Relaxed structures: Fm-3m Pb(111) on Fm-3m MnO(100)

7 cells of Pb(111) on 4 of MnO(100), with [1-21] along [011]; the film is strained by +3.4% and +0.3% in the plane and −2.0% along its normal. The learned potential PET-MAD placed the film on the substrate, for up to three pairs of terminations. DFT then relaxed up to 6 Å on each side of the interface, with the rest of the substrate held and the rest of the film rigid, and the same atoms of each slab alone.

The interface (Mn72O72Pb35), relaxed in r2SCAN+rVV10:
179
Lattice="-6.2823 0 0 -3.1412 -12.3159 0 0 0 44.8" pbc="T T F"
O -7.853 -11.279 6.521
O -4.712 -11.279 6.521
Mn -6.282 -9.739 6.521
Mn -3.141 -9.739 6.521
O -7.853 -8.2 6.521
O -4.712 -8.2 6.521
Mn -6.282 -6.66 6.521
Mn -3.141 -6.66 6.521
O -4.712 -5.121 6.521
O -1.571 -5.121 6.521
Mn -6.282 -3.581 6.521
Mn -3.141 -3.581 6.521
O -4.712 -2.042 6.521
O -1.571 -2.042 6.521
Mn -6.282 -0.502 6.521
Mn -3.141 -0.502 6.521
Mn -7.853 -11.216 8.72
Mn -4.712 -11.216 8.72
O -6.282 -9.677 8.72
O -3.141 -9.677 8.72
Mn -7.853 -8.137 8.72
Mn -4.712 -8.137 8.72
O -6.282 -6.598 8.72
O -3.141 -6.598 8.72
Mn -4.712 -5.058 8.72
Mn -1.571 -5.058 8.72
O -6.282 -3.519 8.72
O -3.141 -3.519 8.72
Mn -4.712 -1.979 8.72
Mn -1.571 -1.979 8.72
O -6.282 -0.44 8.72
O -3.141 -0.44 8.72
O -7.853 -11.153 10.918
O -4.712 -11.153 10.918
Mn -6.282 -9.614 10.918
Mn -3.141 -9.614 10.918
O -7.853 -8.074 10.918
O -4.712 -8.074 10.918
Mn -6.282 -6.535 10.918
Mn -3.141 -6.535 10.918
O -4.712 -4.995 10.918
O -1.571 -4.995 10.918
Mn -6.282 -3.456 10.918
Mn -3.141 -3.456 10.918
O -4.712 -1.916 10.918
O -1.571 -1.916 10.918
Mn -6.282 -0.377 10.918
Mn -3.141 -0.377 10.918
Mn -7.853 -11.09 13.117
Mn -4.712 -11.09 13.117
O -6.282 -9.551 13.117
O -3.141 -9.551 13.117
Mn -7.853 -8.011 13.117
Mn -4.712 -8.011 13.117
O -6.282 -6.472 13.117
O -3.141 -6.472 13.117
Mn -4.712 -4.933 13.117
Mn -1.571 -4.933 13.117
O -6.282 -3.393 13.117
O -3.141 -3.393 13.117
Mn -4.712 -1.854 13.117
Mn -1.571 -1.854 13.117
O -6.282 -0.314 13.117
O -3.141 -0.314 13.117
O -7.853 -11.028 15.315
O -4.712 -11.028 15.315
Mn -6.282 -9.488 15.315
Mn -3.141 -9.488 15.315
O -7.853 -7.949 15.315
O -4.712 -7.949 15.315
Mn -6.282 -6.409 15.315
Mn -3.141 -6.409 15.315
O -4.712 -4.87 15.315
O -1.571 -4.87 15.315
Mn -6.282 -3.33 15.315
Mn -3.141 -3.33 15.315
O -4.712 -1.791 15.315
O -1.571 -1.791 15.315
Mn -6.282 -0.251 15.315
Mn -3.141 -0.251 15.315
Mn -7.853 -10.965 17.513
Mn -4.712 -10.965 17.513
O -6.282 -9.425 17.513
O -3.141 -9.425 17.513
Mn -7.853 -7.886 17.513
Mn -4.712 -7.886 17.513
O -6.282 -6.346 17.513
O -3.141 -6.346 17.513
Mn -4.712 -4.807 17.513
Mn -1.571 -4.807 17.513
O -6.282 -3.267 17.513
O -3.141 -3.267 17.513
Mn -4.712 -1.728 17.513
Mn -1.571 -1.728 17.513
O -6.282 -0.188 17.513
O -3.141 -0.188 17.513
O -7.853 -10.902 19.721
O -4.712 -10.901 19.721
Mn -6.283 -9.361 19.723
Mn -3.14 -9.362 19.723
O -7.853 -7.822 19.72
O -4.712 -7.822 19.721
Mn -6.283 -6.283 19.724
Mn -3.14 -6.283 19.723
O -4.712 -4.744 19.721
O -1.57 -4.743 19.72
Mn -6.282 -3.204 19.723
Mn -3.14 -3.204 19.723
O -4.712 -1.665 19.721
O -1.57 -1.664 19.72
Mn -6.282 -0.125 19.723
Mn -3.141 -0.125 19.723
Mn -7.853 -10.836 21.93
Mn -4.711 -10.839 21.926
O -6.286 -9.3 21.923
O -3.137 -9.301 21.922
Mn -7.853 -7.758 21.931
Mn -4.711 -7.759 21.926
O -6.289 -6.221 21.924
O -3.135 -6.222 21.924
Mn -4.711 -4.679 21.926
Mn -1.571 -4.68 21.93
O -6.287 -3.143 21.924
O -3.136 -3.143 21.923
Mn -4.711 -1.599 21.928
Mn -1.571 -1.603 21.928
O -6.283 -0.064 21.922
O -3.14 -0.064 21.922
Mn -6.284 -12.302 24.127
Mn -3.141 -12.305 24.125
O -7.853 -10.781 24.081
O -4.712 -10.791 24.074
Mn -6.275 -9.225 24.127
Mn -3.149 -9.227 24.128
O -7.853 -7.703 24.092
O -4.712 -7.71 24.066
Mn -6.271 -6.146 24.128
Mn -3.154 -6.146 24.131
O -4.712 -4.626 24.064
O -1.571 -4.628 24.094
Mn -6.274 -3.067 24.126
Mn -3.151 -3.065 24.131
O -1.57 -1.552 24.086
O -4.712 -1.544 24.07
Pb -7.888 -11.458 27.093
Pb -4.758 -9.824 27.126
Pb -7.902 -7.973 27.057
Pb -1.631 -4.513 27.053
Pb -4.748 -2.677 27.14
Pb -1.618 -1.035 27.078
Pb -4.76 -6.254 27.154
Pb -3.731 -11.543 29.829
Pb -6.887 -9.765 29.847
Pb -3.726 -8.019 29.819
Pb -3.732 -4.488 29.821
Pb -6.888 -2.743 29.845
Pb -3.734 -0.962 29.833
Pb -6.895 -6.255 29.853
Pb -5.844 -11.58 32.622
Pb -2.703 -9.82 32.622
Pb -5.844 -8.061 32.622
Pb -2.703 -6.302 32.622
Pb -5.844 -4.542 32.622
Pb -2.703 -2.783 32.622
Pb -5.844 -1.023 32.622
Pb -7.902 -11.582 35.497
Pb -4.761 -9.823 35.497
Pb -7.902 -8.064 35.497
Pb -4.761 -6.304 35.497
Pb -1.62 -4.545 35.497
Pb -4.761 -2.785 35.497
Pb -1.62 -1.026 35.497
Pb -3.682 -11.583 38.191
Pb -6.823 -9.824 38.191
Pb -3.682 -8.065 38.191
Pb -6.823 -6.305 38.191
Pb -3.681 -4.546 38.191
Pb -6.823 -2.786 38.191
Pb -3.682 -1.027 38.191

The strained slab of Fm-3m Pb(111) alone (Pb35), relaxed in r2SCAN+rVV10:
35
Lattice="-6.2823 0 0 -3.1412 -12.3159 0 0 0 25.6" pbc="T T F"
Pb -7.905 -11.505 7.314
Pb -4.777 -9.748 7.311
Pb -7.907 -7.986 7.312
Pb -4.773 -6.234 7.313
Pb -1.632 -4.464 7.313
Pb -4.759 -2.71 7.313
Pb -1.636 -0.95 7.311
Pb -3.694 -11.515 9.953
Pb -6.84 -9.753 9.959
Pb -3.695 -7.999 9.955
Pb -6.836 -6.232 9.957
Pb -3.694 -4.481 9.958
Pb -6.83 -2.715 9.954
Pb -3.696 -0.958 9.96
Pb -5.734 -11.545 12.786
Pb -2.593 -9.786 12.786
Pb -5.734 -8.026 12.786
Pb -2.593 -6.267 12.786
Pb -5.734 -4.507 12.786
Pb -2.593 -2.748 12.786
Pb -5.734 -0.989 12.786
Pb -7.793 -11.548 15.662
Pb -4.652 -9.788 15.662
Pb -7.793 -8.029 15.662
Pb -4.652 -6.269 15.662
Pb -1.51 -4.51 15.662
Pb -4.652 -2.751 15.662
Pb -1.51 -0.991 15.662
Pb -3.572 -11.549 18.356
Pb -6.713 -9.789 18.356
Pb -3.572 -8.03 18.356
Pb -6.713 -6.27 18.356
Pb -3.572 -4.511 18.356
Pb -6.713 -2.752 18.356
Pb -3.572 -0.992 18.356
